Relaxed crystal structures

Rb2TeBr6 (Fm-3m), relaxed in rev-vdW-DF2:
{"group": "Fm-3m", "cell": {"a": 10.74}, "sites": [["Te", "4a", 0, 0, 0], ["Rb", "8c", 0.25, 0.25, 0.25], ["Br", "24e", 0.2537, 0, 0]]}

Tl2TeBr6 (I4/m), relaxed in rev-vdW-DF2:
{"group": "I4/m", "cell": {"a": 7.309, "c": 11.087}, "sites": [["Te", "2a", 0, 0, 0], ["Tl", "4d", 0, 0.5, 0.25], ["Br", "4e", 0, 0, 0.2473], ["Br", "8h", 0.312, 0.2048, 0]]}

BaTeBr6 (R-3), relaxed in rev-vdW-DF2:
{"group": "R-3", "cell": {"a": 9.945, "c": 8.928}, "sites": [["Te", "3a", 0, 0, 0], ["Ba", "3b", 0, 0, 0.5], ["Br", "18f", 0.1854, 0.2356, 0.1911]]}

AuTeBr7 (P1), relaxed in rev-vdW-DF2:
{"group": "P1", "cell": {"a": 6.677, "b": 6.589, "c": 7.144, "alpha": 104.45, "beta": 92.69, "gamma": 102.36}, "sites": [["Te", "1a", 0.021, 0.993, 0.966], ["Au", "1a", 0.5691, 0.1413, 0.299], ["Br", "1a", 0.0818, 0.6311, 0.7803], ["Br", "1a", 0.3545, 0.2307, 0.8974], ["Br", "1a", 0.8036, 0.0454, 0.6832], ["Br", "1a", 0.6415, 0.7934, 0.1103], ["Br", "1a", 0.4912, 0.4722, 0.4933], ["Br", "1a", 0.2278, 0.9316, 0.342], ["Br", "1a", 0.9026, 0.3634, 0.2497]]}

YThTeBr5 (Pm), relaxed in rev-vdW-DF2:
{"group": "Pm", "cell": {"a": 8.245, "b": 4.226, "c": 8.166, "beta": 122.05}, "sites": [["Th", "1a", 0.333, 0, 0.667], ["Y", "1b", 0.6408, 0.5, 0.3481], ["Te", "1b", 0.6368, 0.5, 0.733], ["Br", "1b", 0.2775, 0.5, 0.9038], ["Br", "1b", 0.0787, 0.5, 0.3798], ["Br", "1a", 0.3658, 0, 0.2935], ["Br", "1a", 0.6714, 0, 0.1119], ["Br", "1a", 0.9038, 0, 0.6022]]}

LuThTeBr5 (Pm), relaxed in rev-vdW-DF2:
{"group": "Pm", "cell": {"a": 8.836, "b": 4.056, "c": 8.253, "beta": 123.5}, "sites": [["Th", "1a", 0.333, 0, 0.667], ["Lu", "1b", 0.6165, 0.5, 0.3621], ["Te", "1b", 0.6284, 0.5, 0.7448], ["Br", "1b", 0.2638, 0.5, 0.8886], ["Br", "1b", 0.0819, 0.5, 0.3778], ["Br", "1a", 0.3561, 0, 0.2904], ["Br", "1a", 0.6472, 0, 0.1229], ["Br", "1a", 0.8742, 0, 0.5986]]}

YThTeBr5 (Pm), relaxed in rev-vdW-DF2:
{"group": "Pm", "cell": {"a": 8.438, "b": 4.181, "c": 8.208, "beta": 122.74}, "sites": [["Th", "1a", 0.333, 0, 0.667], ["Y", "1b", 0.6303, 0.5, 0.3525], ["Te", "1b", 0.6349, 0.5, 0.7377], ["Br", "1b", 0.2751, 0.5, 0.8998], ["Br", "1b", 0.0813, 0.5, 0.3802], ["Br", "1a", 0.3597, 0, 0.2912], ["Br", "1a", 0.6643, 0, 0.1158], ["Br", "1a", 0.8974, 0, 0.6013]]}

YThTeBr5 (Pm), relaxed in r2SCAN+rVV10:
{"group": "Pm", "cell": {"a": 8.515, "b": 4.171, "c": 8.261, "beta": 122.74}, "sites": [["Th", "1a", 0.333, 0, 0.667], ["Y", "1b", 0.6273, 0.5, 0.3523], ["Te", "1b", 0.6314, 0.5, 0.736], ["Br", "1b", 0.2731, 0.5, 0.896], ["Br", "1b", 0.0829, 0.5, 0.3829], ["Br", "1a", 0.359, 0, 0.2903], ["Br", "1a", 0.661, 0, 0.1166], ["Br", "1a", 0.8924, 0, 0.5977]]}

YThTeBr5 (Pm), relaxed in rev-vdW-DF2:
{"group": "Pm", "cell": {"a": 7.977, "b": 4.359, "c": 8.093, "beta": 121.63}, "sites": [["Y", "1a", 0.34, 0, 0.67], ["Th", "1b", 0.6592, 0.5, 0.3482], ["Te", "1b", 0.6345, 0.5, 0.7226], ["Br", "1b", 0.3034, 0.5, 0.9181], ["Br", "1b", 0.0829, 0.5, 0.3982], ["Br", "1a", 0.3662, 0, 0.2874], ["Br", "1a", 0.7009, 0, 0.1142], ["Br", "1a", 0.9209, 0, 0.6218]]}

LiY2TeBr5 (P1), relaxed in rev-vdW-DF2:
{"group": "P1", "cell": {"a": 7.951, "b": 4.348, "c": 8.075, "alpha": 89.98, "beta": 122.72, "gamma": 89.95}, "sites": [["Y", "1a", 0.337, 0, 0.668], ["Y", "1a", 0.6491, 0.4951, 0.3349], ["Li", "1a", 1.0225, 0.3492, 1.0231], ["Te", "1a", 0.6334, 0.4997, 0.717], ["Br", "1a", 0.2832, 0.4966, 0.9075], ["Br", "1a", 0.0747, 0.4972, 0.3812], ["Br", "1a", 0.3537, -0.0008, 0.2813], ["Br", "1a", 0.6776, -0.0037, 0.1009], ["Br", "1a", 0.9095, -0.0031, 0.5984]]}

NaY2TeBr5 (Pm), relaxed in rev-vdW-DF2:
{"group": "Pm", "cell": {"a": 7.964, "b": 4.028, "c": 8.357, "beta": 109.16}, "sites": [["Na", "1a", 0, 0, 0], ["Y", "1a", 0.421, 0, 0.7695], ["Y", "1b", 0.669, 0.5, 0.3451], ["Te", "1b", 0.6876, 0.5, 0.9755], ["Br", "1a", 0.4109, 0, 0.1675], ["Br", "1a", 0.7229, 0, 0.6166], ["Br", "1a", 0.9358, 0, 0.3445], ["Br", "1b", 0.159, 0.5, 0.8051], ["Br", "1b", 0.3518, 0.5, 0.4958]]}

LiY2TeBr5 (Pm), relaxed in rev-vdW-DF2:
{"group": "Pm", "cell": {"a": 7.789, "b": 3.959, "c": 8.37, "beta": 100.72}, "sites": [["Li", "1a", 0, 0, 0], ["Y", "1a", 0.4774, 0, 0.832], ["Y", "1b", 0.7425, 0.5, 0.3634], ["Te", "1b", 0.7444, 0.5, 0.9911], ["Br", "1a", 0.487, 0, 0.2344], ["Br", "1a", 0.7953, 0, 0.6271], ["Br", "1a", 1.0097, 0, 0.3191], ["Br", "1b", 0.2209, 0.5, 0.9142], ["Br", "1b", 0.4089, 0.5, 0.5733]]}

LaThTeBr5 (Pm), relaxed in rev-vdW-DF2:
{"group": "Pm", "cell": {"a": 8.056, "b": 4.447, "c": 8.206, "beta": 121.97}, "sites": [["Th", "1a", 0.333, 0, 0.667], ["La", "1b", 0.6418, 0.5, 0.3392], ["Te", "1b", 0.6322, 0.5, 0.7291], ["Br", "1b", 0.2784, 0.5, 0.9026], ["Br", "1b", 0.0735, 0.5, 0.3869], ["Br", "1a", 0.3499, 0, 0.2908], ["Br", "1a", 0.6759, 0, 0.0997], ["Br", "1a", 0.9137, 0, 0.6099]]}
